Relaxed point defects in YSb3Te6 (R3m)

Each is one defect in a periodic cell, named by the atoms that it adds and removes. Nearby atoms may have rearranged, and its site needn't be the most stable one. Unless it was free, the lattice is the bulk crystal's, which may come from another functional.

One interstitial Sb atom (Sb22Te42Y7, charge +3), relaxed in r2SCAN+rVV10:
71
Lattice="-8.606 -7.453 0 2.1515 -11.1795 0 0 -2.4843 20.6431" pbc="T T T"
Te -6.432 -18.615 0.073
Te -6.487 -11.18 0.079
Te -4.292 -7.479 0.072
Te 0.011 -7.448 0.104
Te -4.348 -14.896 0.193
Te -2.133 -11.137 0.203
Te -2.127 -3.755 0.172
Y -6.529 -13.592 1.82
Y -4.384 -9.934 1.787
Y 0.112 -9.904 1.802
Y -6.41 -6.282 1.778
Y -2.164 -6.308 1.796
Y 0.043 -2.422 1.788
Y -2.137 -13.669 1.989
Te -6.38 -16.132 3.718
Te -2.152 -8.75 3.713
Te -4.274 -5.009 3.749
Te -0.03 -4.934 3.726
Te -4.312 -12.411 3.762
Te 0.049 -12.398 3.758
Te -6.441 -8.696 3.75
Sb -4.29 -14.915 5.843
Sb -6.465 -11.182 5.84
Sb -2.151 -11.178 5.836
Sb -4.266 -7.476 5.837
Sb 0.017 -7.461 5.779
Sb -2.144 -3.716 5.846
Sb -6.435 -18.615 5.854
Te -6.482 -13.669 7.445
Te -2.136 -6.217 7.449
Te -4.296 -17.391 7.484
Te -2.169 -13.649 7.476
Te -4.317 -9.938 7.475
Te -0.012 -9.91 7.451
Te -0.015 -2.469 7.477
Te -6.407 -16.167 10.239
Te 0.01 -12.423 10.247
Te -2.121 -8.691 10.232
Te -4.304 -12.415 10.269
Te -6.448 -8.72 10.269
Te -4.251 -4.978 10.251
Te 0.021 -4.969 10.266
Sb -6.45 -18.667 11.918
Sb -4.289 -14.916 11.942
Sb -2.2 -11.153 11.908
Sb -4.297 -7.441 11.932
Sb 0.048 -7.426 11.893
Sb -2.167 -3.713 11.941
Sb -6.463 -11.176 12.019
Te -4.323 -17.412 13.848
Te -6.43 -13.685 13.885
Te -2.159 -13.628 13.858
Te -4.306 -9.921 13.893
Te -0.008 -9.939 13.92
Te -2.119 -6.222 13.857
Te -0.014 -2.48 13.901
Sb -2.147 -16.159 15.608
Sb 0.112 -5.067 15.843
Sb -6.517 -16.239 15.854
Sb -4.277 -12.284 15.865
Sb -0.059 -12.345 15.86
Sb -6.6 -8.751 15.857
Sb -2.063 -8.69 15.87
Te 0.008 -14.916 17.447
Te -4.348 -14.875 17.474
Te -4.349 -7.452 17.458
Te -6.526 -18.638 17.591
Te -6.48 -11.172 17.581
Te -2.17 -11.133 17.596
Te 0.017 -7.47 17.589
Sb -2.185 -16.118 19.191

Te in place of one Y atom (Sb21Te43Y6, charge +1), relaxed in r2SCAN+rVV10:
70
Lattice="-8.606 -7.453 0 2.1515 -11.1795 0 0 -2.4843 20.6431" pbc="T T T"
Te -4.332 -14.896 0.039
Te -6.451 -11.208 0.013
Te 0.022 -7.422 -0.001
Te -2.138 -11.149 0.077
Te -8.6 -7.487 0.064
Te -4.306 -7.468 0.071
Te -2.196 -3.729 0.068
Te -6.462 -13.659 1.463
Y 0.035 -9.963 1.749
Y -2.132 -13.621 1.771
Y -4.25 -9.928 1.779
Y -6.464 -6.278 1.769
Y -2.19 -6.178 1.768
Y -0.047 -2.498 1.758
Te -6.435 -16.188 3.696
Te -4.259 -12.407 3.701
Te 0.02 -12.413 3.698
Te -6.445 -8.741 3.681
Te -2.101 -8.682 3.676
Te -4.318 -4.967 3.675
Te -0.03 -4.963 3.687
Sb -6.451 -18.589 5.76
Sb -4.305 -14.894 5.78
Sb -6.46 -11.193 5.782
Sb -2.182 -11.201 5.763
Sb -4.302 -7.454 5.804
Sb 0.023 -7.463 5.779
Sb -2.112 -3.744 5.761
Te -4.32 -17.381 7.43
Te -6.463 -13.665 7.433
Te -2.168 -13.657 7.42
Te -4.33 -9.938 7.428
Te -0.009 -9.93 7.431
Te -2.171 -6.203 7.424
Te -0.02 -2.484 7.426
Te -6.429 -16.153 10.303
Te -4.269 -12.432 10.294
Te 0.019 -12.421 10.3
Te -6.429 -8.702 10.296
Te -2.122 -8.699 10.298
Te -4.283 -4.979 10.297
Te 0.026 -4.975 10.29
Sb -6.452 -18.631 12.004
Sb -4.293 -14.894 12.009
Sb -6.452 -11.172 11.997
Sb -2.15 -11.172 12.005
Sb -4.298 -7.444 12.012
Sb 0.004 -7.448 12.002
Sb -2.151 -3.717 12.001
Te -4.307 -17.401 13.939
Te -6.444 -13.658 13.941
Te -2.151 -13.66 13.926
Te -4.305 -9.934 13.934
Te 0 -9.929 13.936
Te -2.151 -6.207 13.926
Te 0.002 -2.486 13.922
Sb -6.459 -16.155 15.926
Sb -2.151 -16.15 15.925
Sb -4.316 -12.43 15.924
Sb -0.006 -12.43 15.927
Sb -6.457 -8.692 15.919
Sb -2.15 -8.703 15.925
Sb -0.012 -4.969 15.933
Te -6.48 -18.637 17.595
Te -4.32 -14.897 17.598
Te -0.03 -14.896 17.613
Te -6.483 -11.197 17.623
Te -2.156 -11.161 17.624
Te -4.348 -7.432 17.616
Te -0.036 -7.438 17.599

Te in place of one Y atom (Sb21Te43Y6, charge -1), relaxed in r2SCAN+rVV10:
70
Lattice="-8.606 -7.453 0 2.1515 -11.1795 0 0 -2.4843 20.6431" pbc="T T T"
Te -2.156 -11.197 0.116
Te 2.124 -11.141 0.072
Te -4.318 -7.529 0.111
Te -2.121 -3.72 0.096
Te -6.466 -13.693 0.324
Y 0.008 -9.897 1.739
Y -6.453 -6.236 1.745
Y -2.119 -13.645 1.789
Y -4.276 -9.962 1.817
Y -2.184 -6.175 1.782
Y -0.016 -2.458 1.769
Te -6.438 -16.167 3.702
Te -4.264 -12.44 3.731
Te 0.03 -12.384 3.688
Te -6.431 -8.71 3.695
Te -2.111 -8.666 3.688
Te -4.324 -4.98 3.686
Te 0.023 -4.958 3.678
Sb -6.455 -18.482 5.694
Sb -2.261 -11.259 5.7
Sb -2 -3.777 5.657
Sb -4.286 -14.87 5.782
Sb -6.491 -11.178 5.776
Sb 0.039 -7.482 5.766
Sb -4.286 -7.444 5.795
Te -4.3 -17.372 7.416
Te -6.463 -13.653 7.422
Te -2.189 -13.636 7.397
Te -4.338 -9.938 7.408
Te 0.03 -9.901 7.405
Te -2.144 -6.2 7.394
Te -0.018 -2.518 7.398
Te -6.417 -16.15 10.341
Te -4.291 -12.435 10.35
Te 0.025 -12.435 10.33
Te -6.438 -8.707 10.342
Te -2.127 -8.708 10.332
Te -4.283 -4.964 10.341
Te 0.016 -4.989 10.345
Sb -6.451 -11.183 12.048
Sb -2.154 -11.174 12.042
Sb -4.302 -7.455 12.045
Sb -2.158 -3.721 12.041
Sb -6.458 -18.626 12.054
Sb -4.318 -14.914 12.066
Sb 0.006 -7.447 12.054
Te -4.306 -17.386 13.975
Te -6.477 -13.671 13.976
Te -2.157 -13.669 13.989
Te 0.008 -9.952 13.971
Te -4.304 -9.937 13.97
Te -2.148 -6.221 13.984
Te -0.006 -2.478 13.986
Sb -6.466 -16.162 15.988
Sb -2.154 -16.16 15.986
Sb -4.319 -12.44 15.97
Sb -0.01 -12.436 15.979
Sb -6.468 -8.7 15.976
Sb -2.154 -8.71 15.971
Sb -0.015 -4.973 15.992
Te -2.224 -11.2 17.647
Te -6.489 -18.626 17.662
Te -4.328 -14.9 17.659
Te -0.038 -14.899 17.674
Te -6.486 -11.147 17.653
Te -4.295 -7.477 17.651
Te -0.035 -7.446 17.658
Te -0.389 -10.057 20.5
Te -3.921 -17.569 20.56
Te -6.442 -13.329 20.582

Te in place of one Y atom (Sb21Te43Y6, charge -3), relaxed in r2SCAN+rVV10:
70
Lattice="-8.606 -7.453 0 2.1515 -11.1795 0 0 -2.4843 20.6431" pbc="T T T"
Te -6.415 -18.515 0.03
Te -2.045 -3.699 0.038
Te -2.099 -11.183 0.067
Te -4.258 -7.423 0.068
Te 1.114 -6.82 1.353
Y -4.319 -9.96 1.629
Y 0.084 -9.704 1.625
Y -1.917 -6.229 1.613
Y 0.102 -2.418 1.63
Y -2.114 -13.666 1.67
Y -6.37 -6.093 1.658
Te 0.084 -12.341 3.589
Te -6.374 -8.671 3.603
Te -2.122 -8.673 3.589
Te -4.176 -4.966 3.596
Te -4.238 -12.421 3.655
Te -6.353 -16.319 3.819
Te -0.037 -4.788 3.789
Sb -2.216 -11.25 5.586
Sb -6.394 -18.525 5.699
Sb -4.212 -14.849 5.714
Sb -6.451 -11.139 5.737
Sb 0.041 -7.463 5.668
Sb -4.251 -7.407 5.687
Sb -1.959 -3.655 5.668
Te -6.432 -13.652 7.319
Te -4.264 -9.888 7.331
Te 0.062 -9.881 7.332
Te -2.126 -6.175 7.316
Te -4.229 -17.344 7.367
Te -2.233 -13.549 7.395
Te 0.051 -2.588 7.464
Te -6.418 -16.162 10.356
Te -4.285 -12.428 10.37
Te 0.037 -12.428 10.357
Te -6.428 -8.702 10.371
Te -2.128 -8.71 10.357
Te -4.278 -4.96 10.374
Te 0.024 -5.008 10.38
Sb -6.462 -18.642 12.109
Sb -4.327 -14.948 12.089
Sb -6.439 -11.19 12.071
Sb -2.174 -11.187 12.089
Sb -4.309 -7.461 12.098
Sb -0.025 -7.465 12.067
Sb -2.155 -3.712 12.078
Te -4.299 -17.388 14.006
Te -6.5 -13.682 13.995
Te -2.169 -13.674 14.024
Te -0.004 -9.95 14.02
Te -4.304 -9.943 13.996
Te -2.145 -6.212 14.02
Te 0.018 -2.475 14.014
Sb -6.477 -16.184 16.033
Sb -4.436 -12.52 15.979
Sb 0 -12.446 15.976
Sb -2.201 -8.666 16.034
Sb -2.181 -16.167 16.071
Sb -6.44 -8.737 16.099
Sb -0.012 -4.968 16.077
Te -2.298 -11.237 17.582
Te -6.47 -18.636 17.703
Te -4.354 -14.909 17.735
Te -0.039 -14.888 17.716
Te -0.032 -7.438 17.705
Te -6.486 -11.207 17.799
Te -4.342 -7.436 17.802
Te -0.482 -10.214 19.948
Te -6.426 -13.504 20.545
Te -4.117 -17.383 20.582

Te in place of one Y atom (Sb21Te43Y6, charge -2, atomic moments summing to 0.6 μB), relaxed in r2SCAN+rVV10:
70
Lattice="-8.606 -7.453 0 2.1515 -11.1795 0 0 -2.4843 20.6431" pbc="T T T"
Te -6.395 -18.563 0.036
Te -6.433 -11.172 0.009
Te -2.05 -3.701 0.034
Te -2.097 -11.185 0.058
Te -4.274 -7.479 0.065
Te 1.178 -6.602 1.265
Y 0.093 -9.78 1.634
Y -1.937 -6.213 1.619
Y -2.121 -13.674 1.674
Y -4.275 -9.964 1.689
Y -6.359 -6.113 1.666
Y 0.062 -2.434 1.683
Te 0.066 -12.338 3.592
Te -6.37 -8.673 3.619
Te -2.077 -8.659 3.579
Te -4.185 -4.964 3.608
Te -4.24 -12.418 3.67
Te -6.377 -16.25 3.754
Te -0.064 -4.793 3.827
Sb -2.221 -11.239 5.617
Sb -6.418 -18.503 5.661
Sb -4.223 -14.838 5.722
Sb -6.45 -11.118 5.749
Sb 0.052 -7.451 5.707
Sb -4.252 -7.389 5.699
Sb -1.98 -3.658 5.701
Te -6.43 -13.642 7.343
Te -4.263 -9.88 7.34
Te 0.066 -9.884 7.347
Te -2.131 -6.159 7.343
Te -4.243 -17.348 7.353
Te -2.255 -13.546 7.411
Te 0.044 -2.514 7.447
Te -6.412 -16.174 10.358
Te -4.287 -12.433 10.37
Te 0.028 -12.429 10.351
Te -6.428 -8.71 10.37
Te -2.126 -8.718 10.35
Te -4.278 -4.969 10.366
Te 0.027 -5.003 10.361
Sb -6.472 -18.635 12.097
Sb -4.315 -14.932 12.08
Sb -6.45 -11.19 12.066
Sb -2.169 -11.192 12.085
Sb -4.314 -7.468 12.09
Sb -0.027 -7.474 12.055
Sb -2.156 -3.721 12.064
Te -4.3 -17.403 14.01
Te -6.493 -13.689 13.999
Te -2.156 -13.681 14.012
Te -4.305 -9.946 13.996
Te -0.004 -9.948 14.008
Te -2.153 -6.22 14.007
Te 0.016 -2.483 14.024
Sb -6.483 -16.186 16.025
Sb -4.417 -12.524 15.959
Sb 0 -12.443 15.988
Sb -2.203 -8.673 16.028
Sb -0.028 -4.968 16.025
Sb -2.173 -16.169 16.057
Sb -6.438 -8.718 16.056
Te -2.282 -11.23 17.6
Te -6.465 -18.642 17.697
Te -4.35 -14.911 17.718
Te -0.03 -14.89 17.704
Te -6.49 -11.207 17.72
Te -0.034 -7.438 17.684
Te -4.334 -7.437 17.784
Te -0.461 -10.23 20.019
Te -4.106 -17.41 20.587

Y in place of one Te atom (Sb21Te41Y8, charge +1), relaxed in r2SCAN+rVV10:
70
Lattice="-8.606 -7.453 0 2.1515 -11.1795 0 0 -2.4843 20.6431" pbc="T T T"
Te -6.459 -11.169 0.028
Te -2.15 -11.147 0.032
Te -4.311 -7.432 0.013
Te -2.166 -3.718 0.007
Y -6.447 -13.607 1.74
Y -2.118 -13.625 1.681
Y -4.305 -9.916 1.687
Y -0.029 -9.946 1.735
Y -6.422 -6.226 1.724
Y -2.192 -6.18 1.681
Y -0.004 -2.513 1.673
Te -6.438 -16.135 3.613
Te -4.278 -12.422 3.61
Te 0.031 -12.417 3.607
Te -6.469 -8.686 3.614
Te -2.126 -8.656 3.613
Te -0.012 -4.97 3.603
Te -4.302 -4.936 3.598
Sb -6.443 -18.634 5.783
Sb -4.308 -14.885 5.766
Sb -6.452 -11.186 5.775
Sb -2.127 -11.155 5.769
Sb 0.005 -7.457 5.769
Sb -4.329 -7.439 5.76
Sb -2.142 -3.721 5.799
Te -4.334 -17.372 7.425
Te -6.458 -13.646 7.427
Te -2.183 -13.622 7.417
Te -4.332 -9.914 7.406
Te -0.026 -9.917 7.431
Te -2.181 -6.201 7.413
Te -0.016 -2.477 7.443
Te 0.015 -12.43 10.25
Te -6.43 -8.687 10.245
Te 0.024 -5.014 10.244
Te -6.461 -16.184 10.277
Te -2.133 -16.088 10.26
Te -4.33 -12.354 10.333
Te -2.155 -8.679 10.302
Sb -6.443 -18.642 11.939
Sb -2.11 -3.717 11.927
Sb -4.211 -14.851 12.038
Sb -6.52 -11.277 12.047
Sb 0.026 -7.551 11.999
Sb -4.386 -7.438 11.985
Sb -2.146 -11.111 12.079
Te -4.367 -17.376 13.887
Te -2.123 -13.665 13.88
Te -6.452 -13.641 13.914
Te 0.04 -9.967 13.877
Te -4.304 -9.909 13.884
Te -2.172 -6.219 13.919
Te -0.071 -2.442 13.958
Sb -2.189 -16.215 15.809
Sb -4.254 -12.469 15.83
Sb -2.076 -8.762 15.839
Sb 0.011 -4.991 15.851
Sb -6.506 -8.727 15.979
Sb -6.404 -16.325 16.338
Sb 0.237 -12.467 16.344
Te -6.442 -11.185 17.526
Te -4.338 -7.491 17.515
Te -0.073 -15.004 17.584
Te -4.294 -14.849 17.589
Te -2.127 -11.223 17.552
Te -0.006 -7.454 17.585
Y -6.463 -18.592 18.719
Te -4.332 -17.39 20.595
Te 2.144 -13.619 20.582
Te 0.031 -9.938 20.601

Y in place of one Te atom (Sb21Te41Y8, charge +3), loosely relaxed in r2SCAN+rVV10:
70
Lattice="-8.606 -7.453 0 2.1515 -11.1795 0 0 -2.4843 20.6431" pbc="T T T"
Te -6.446 -11.243 0.031
Te -2.13 -11.216 0.026
Te -4.301 -7.496 0.015
Te -8.586 -7.554 0.06
Y -2.149 -6.253 1.641
Y -6.42 -13.701 1.716
Y -2.095 -13.699 1.663
Y -4.289 -9.988 1.681
Y 0.026 -2.634 1.734
Y -0.024 -10.008 1.76
Y -6.381 -6.292 1.773
Te -6.419 -16.201 3.643
Te -4.256 -12.499 3.607
Te 0.04 -12.489 3.624
Te -6.435 -8.755 3.65
Te -2.116 -8.711 3.623
Te 0.019 -5.082 3.614
Te -4.251 -5 3.606
Sb -4.288 -14.92 5.739
Sb -2.108 -11.213 5.75
Sb -6.422 -18.68 5.774
Sb -6.427 -11.243 5.77
Sb -4.303 -7.483 5.768
Sb 0.016 -7.517 5.772
Sb -2.117 -3.77 5.793
Te -4.31 -17.408 7.405
Te -6.436 -13.707 7.411
Te -2.152 -13.682 7.398
Te -4.308 -9.972 7.389
Te -0.013 -9.981 7.419
Te -2.157 -6.248 7.418
Te 0.014 -2.529 7.426
Te -6.438 -8.639 10.248
Te 0.023 -4.964 10.249
Te -6.457 -16.15 10.279
Te -2.121 -16.082 10.302
Te -4.303 -12.353 10.305
Te 0.003 -12.422 10.284
Te -2.155 -8.655 10.282
Sb -6.484 -11.071 11.868
Sb -6.536 -18.574 11.952
Sb -4.262 -14.868 12.032
Sb -0.019 -7.457 11.955
Sb -4.291 -7.36 12.006
Sb -2.107 -3.656 12.013
Sb -2.225 -11.077 12.061
Te -4.32 -17.341 13.925
Te -2.145 -13.604 13.922
Te -4.337 -9.89 13.898
Te -0.027 -9.905 13.881
Te -2.174 -6.17 13.923
Te -6.476 -13.607 13.984
Te -0.056 -2.406 13.982
Sb -2.262 -16.117 15.828
Sb -6.534 -15.88 15.796
Sb -4.23 -12.338 15.886
Sb -2.17 -8.649 15.883
Sb -0.076 -4.845 15.955
Sb -6.603 -8.64 16.091
Sb 0.172 -12.302 16.152
Te -4.379 -14.825 17.533
Te -0.051 -14.788 17.605
Te -6.494 -11.109 17.603
Te -2.144 -11.142 17.572
Te -4.376 -7.417 17.557
Te -0.054 -7.375 17.569
Y -6.39 -18.905 18.884
Te 0.078 -10.048 20.545
Te -4.312 -17.487 20.576
Te -2.12 -6.255 20.636

Y in place of one Te atom (Sb21Te41Y8, charge -1), loosely relaxed in r2SCAN+rVV10:
70
Lattice="-8.606 -7.453 0 2.1515 -11.1795 0 0 -2.4843 20.6431" pbc="T T T"
Te -4.303 -14.911 0.007
Te -2.155 -3.725 0.043
Te -6.448 -11.185 0.06
Te -2.154 -11.172 0.065
Te -4.312 -7.461 0.051
Y -2.103 -13.642 1.732
Y -4.299 -9.939 1.734
Y -2.18 -6.202 1.707
Y 0.006 -2.535 1.718
Y -6.447 -13.635 1.761
Y -0.02 -9.96 1.753
Y -6.414 -6.24 1.762
Te -6.429 -16.158 3.637
Te -4.278 -12.445 3.648
Te 0.044 -12.429 3.636
Te -6.458 -8.7 3.65
Te -2.112 -8.674 3.641
Te -4.286 -4.96 3.63
Te -0.002 -4.995 3.633
Sb -6.447 -18.643 5.845
Sb -4.297 -14.9 5.833
Sb -6.445 -11.192 5.839
Sb -2.119 -11.178 5.837
Sb -4.321 -7.462 5.82
Sb 0.007 -7.457 5.828
Sb -2.138 -3.731 5.854
Te -4.324 -17.389 7.49
Te -6.456 -13.651 7.489
Te -2.173 -13.644 7.496
Te -4.325 -9.931 7.478
Te -0.02 -9.922 7.496
Te -2.171 -6.211 7.473
Te -0.023 -2.486 7.509
Te -6.439 -16.151 10.224
Te -4.282 -12.419 10.227
Te 0.002 -12.42 10.238
Te -6.449 -8.707 10.234
Te -2.132 -8.71 10.243
Te -4.265 -4.978 10.22
Te 0.032 -4.985 10.226
Sb -6.455 -18.619 11.914
Sb -2.092 -3.675 11.946
Sb -4.196 -14.848 11.991
Sb -6.507 -11.252 12.042
Sb -2.208 -11.089 12.042
Sb 0.021 -7.551 11.972
Sb -4.409 -7.419 11.986
Te -4.338 -17.374 13.83
Te -6.46 -13.696 13.837
Te 0.018 -9.953 13.833
Te -0.013 -2.472 13.836
Te -2.118 -13.675 13.852
Te -4.332 -9.911 13.854
Te -2.167 -6.231 13.861
Sb -2.176 -16.157 15.772
Sb -4.308 -12.438 15.772
Sb -2.152 -8.743 15.783
Sb 0.011 -4.974 15.755
Sb -6.633 -8.59 16.246
Sb -6.465 -16.37 16.363
Sb 0.193 -12.335 16.43
Te -0.047 -14.959 17.546
Te -6.464 -11.194 17.523
Te -2.224 -11.205 17.541
Te -4.31 -7.475 17.54
Te -0.067 -7.415 17.528
Te -4.315 -14.866 17.559
Y -6.419 -18.634 18.706
Te -6.452 -21.107 20.637
Te 0.022 -9.952 20.622

Y in place of one Te atom (Sb21Te41Y8, charge -3), loosely relaxed in r2SCAN+rVV10:
70
Lattice="-8.606 -7.453 0 2.1515 -11.1795 0 0 -2.4843 20.6431" pbc="T T T"
Te -4.303 -14.962 0.096
Te -6.473 -11.241 0.136
Te -2.171 -11.223 0.112
Te -4.295 -7.491 0.11
Te 0.019 -7.522 0.143
Te -0.008 -0.07 0.123
Te -2.176 -3.757 0.182
Y -6.426 -13.719 1.777
Y -2.175 -13.704 1.782
Y -4.31 -9.979 1.762
Y -0.005 -10.018 1.774
Y -6.456 -6.267 1.754
Y -2.146 -6.264 1.787
Y 0.003 -2.536 1.805
Te -6.444 -16.216 3.712
Te 0 -12.473 3.734
Te -4.282 -12.447 3.718
Te -2.152 -8.759 3.71
Te -6.433 -8.733 3.722
Te -4.291 -5.013 3.705
Te 0.047 -5.047 3.73
Sb -6.464 -18.666 5.846
Sb -4.29 -14.949 5.788
Sb -2.114 -3.798 5.815
Sb -6.376 -11.203 5.872
Sb -2.099 -11.189 5.885
Sb -4.289 -7.529 5.866
Sb 0.007 -7.486 5.871
Te -2.145 -13.727 7.439
Te -4.327 -17.402 7.461
Te -6.449 -13.701 7.484
Te -2.174 -6.25 7.495
Te -0.002 -2.535 7.472
Te -4.262 -9.972 7.585
Te 0.012 -9.955 7.573
Te -4.192 -12.513 9.879
Te -6.423 -8.636 10.121
Te 0.022 -12.531 10.174
Te -2.065 -8.689 10.229
Te 0.012 -5.073 10.213
Te -4.356 -5.014 10.241
Te -6.45 -16.172 10.251
Sb -6.252 -11.327 11.362
Sb -2.059 -11.07 11.817
Sb -6.468 -18.574 11.854
Sb -4.305 -7.415 11.903
Sb -2.289 -3.818 11.851
Sb 0.371 -7.444 12.237
Sb -5.078 -14.13 12.777
Te -4.309 -17.487 13.827
Te -0.03 -10.032 13.758
Te -4.137 -9.937 13.791
Te -0.146 -2.528 13.803
Te -2.21 -13.745 13.922
Te -2.118 -6.295 13.937
Y -6.427 -11.728 14.433
Sb -6.443 -14.955 15.153
Sb -6.556 -8.519 15.716
Sb -2.132 -16.192 15.795
Sb 0.112 -12.574 15.956
Sb -2.176 -8.75 15.998
Sb -0.015 -5.426 16.244
Sb -4.039 -12.591 16.27
Te -6.43 -18.732 17.463
Te -4.407 -15.06 17.508
Te -4.43 -7.539 17.524
Te -0.162 -14.981 17.621
Te -6.463 -11.363 17.635
Te -2.024 -11.175 17.739
Te -0.232 -7.684 17.853

Y in place of one Te atom (Sb21Te41Y8, charge +2, atomic moments summing to 0.6 μB), loosely relaxed in r2SCAN+rVV10:
70
Lattice="-8.606 -7.453 0 2.1515 -11.1795 0 0 -2.4843 20.6431" pbc="T T T"
Te -6.451 -11.261 0.033
Te -2.14 -11.235 0.023
Te -4.309 -7.518 0.024
Te 0.015 -0.125 0.095
Y -6.428 -13.717 1.717
Y -2.098 -13.717 1.661
Y -4.294 -10.011 1.689
Y -2.159 -6.272 1.652
Y -0.048 -10.033 1.779
Y -6.371 -6.307 1.787
Y 0.02 -2.676 1.752
Te -6.423 -16.22 3.632
Te -4.263 -12.523 3.604
Te 0.034 -12.516 3.623
Te -6.441 -8.775 3.645
Te -2.124 -8.727 3.627
Te 0.012 -5.115 3.623
Te -4.254 -5.015 3.605
Sb -6.429 -18.7 5.78
Sb -4.288 -14.942 5.751
Sb -6.429 -11.255 5.777
Sb -2.106 -11.234 5.763
Sb -4.305 -7.505 5.772
Sb 0.012 -7.537 5.785
Sb -2.122 -3.789 5.794
Te -4.315 -17.431 7.411
Te -6.438 -13.716 7.418
Te -2.154 -13.699 7.409
Te -4.312 -9.994 7.405
Te -0.015 -10.001 7.434
Te -2.161 -6.263 7.422
Te -0.003 -2.547 7.431
Te -6.441 -16.136 10.257
Te -2.107 -16.098 10.283
Te -4.298 -12.375 10.286
Te 0.005 -12.399 10.286
Te -2.154 -8.659 10.266
Te -6.444 -8.643 10.254
Te 0.029 -4.956 10.266
Sb -6.532 -18.541 11.935
Sb -6.51 -11.03 11.948
Sb -4.21 -14.828 12.032
Sb -2.263 -11.063 12.036
Sb -0.001 -7.463 11.953
Sb -4.295 -7.34 11.987
Sb -2.088 -3.63 12.015
Te -4.305 -17.333 13.922
Te -6.477 -13.607 13.947
Te -2.143 -13.602 13.907
Te -4.351 -9.869 13.886
Te -0.02 -9.895 13.866
Te -2.161 -6.159 13.909
Te -0.015 -2.399 13.926
Sb -2.251 -16.069 15.795
Sb -6.521 -15.879 15.763
Sb -4.239 -12.304 15.849
Sb -2.169 -8.612 15.859
Sb -0.052 -4.785 15.906
Sb -6.599 -8.526 16.209
Sb 0.164 -12.197 16.278
Te -4.372 -14.803 17.507
Te -0.049 -7.357 17.529
Te -0.033 -14.757 17.585
Te -6.476 -11.09 17.587
Te -2.184 -11.119 17.58
Te -4.316 -7.395 17.567
Y -6.419 -18.939 18.84
Te -4.322 -17.51 20.576
Te 0.064 -10.068 20.566
Te -2.123 -6.279 20.639

Y in place of one Te atom (Sb21Te41Y8, charge -2, atomic moments summing to 0.5 μB), relaxed in r2SCAN+rVV10:
70
Lattice="-8.606 -7.453 0 2.1515 -11.1795 0 0 -2.4843 20.6431" pbc="T T T"
Te -4.303 -14.961 0.087
Te -6.461 -11.241 0.129
Te -2.17 -11.222 0.102
Te -4.293 -7.491 0.105
Te 0.023 -7.516 0.143
Te -0.009 -0.069 0.115
Te -2.173 -3.761 0.172
Y -6.456 -6.267 1.746
Y -6.422 -13.717 1.771
Y -2.173 -13.706 1.768
Y -4.306 -9.978 1.757
Y -0.001 -10.016 1.766
Y -2.145 -6.262 1.781
Y 0.006 -2.536 1.79
Te -6.439 -16.214 3.714
Te 0 -12.476 3.727
Te -4.271 -12.446 3.723
Te -2.142 -8.758 3.716
Te -6.434 -8.74 3.718
Te -4.289 -5.013 3.705
Te 0.052 -5.039 3.732
Sb -6.458 -18.675 5.821
Sb -4.291 -14.951 5.786
Sb -4.296 -7.525 5.834
Sb 0.006 -7.485 5.848
Sb -2.126 -3.797 5.806
Sb -6.397 -11.213 5.851
Sb -2.108 -11.199 5.859
Te -4.329 -17.409 7.445
Te -2.145 -13.728 7.437
Te -6.451 -13.708 7.472
Te -4.271 -9.965 7.542
Te 0.018 -9.965 7.522
Te -2.184 -6.255 7.468
Te -0.003 -2.537 7.459
Te -4.182 -12.498 9.923
Te -6.405 -8.655 10.131
Te 0.03 -12.534 10.185
Te -0.014 -5.08 10.21
Te -4.373 -5.024 10.249
Te -6.4 -16.141 10.334
Te -1.987 -8.651 10.308
Sb -6.278 -11.328 11.362
Sb -6.461 -18.609 11.888
Sb -2.039 -11.092 11.858
Sb -4.315 -7.405 11.939
Sb -2.315 -3.818 11.85
Sb 0.27 -7.478 12.169
Sb -4.981 -14.212 12.712
Te -4.309 -17.516 13.839
Te -0.011 -10.038 13.776
Te -4.11 -9.946 13.805
Te -0.165 -2.536 13.821
Te -2.238 -13.71 13.917
Te -2.134 -6.281 13.953
Y -6.413 -11.69 14.438
Sb -6.408 -14.859 15.137
Sb -6.553 -8.544 15.734
Sb -2.143 -16.222 15.779
Sb 0.095 -12.553 15.977
Sb -2.14 -8.74 16.02
Sb -4.065 -12.579 16.314
Sb -0.03 -5.377 16.278
Te -4.51 -15.115 17.442
Te -6.432 -18.739 17.469
Te -4.42 -7.535 17.522
Te -0.19 -14.993 17.627
Te -6.47 -11.344 17.671
Te -2.006 -11.16 17.762
Te -0.208 -7.658 17.868
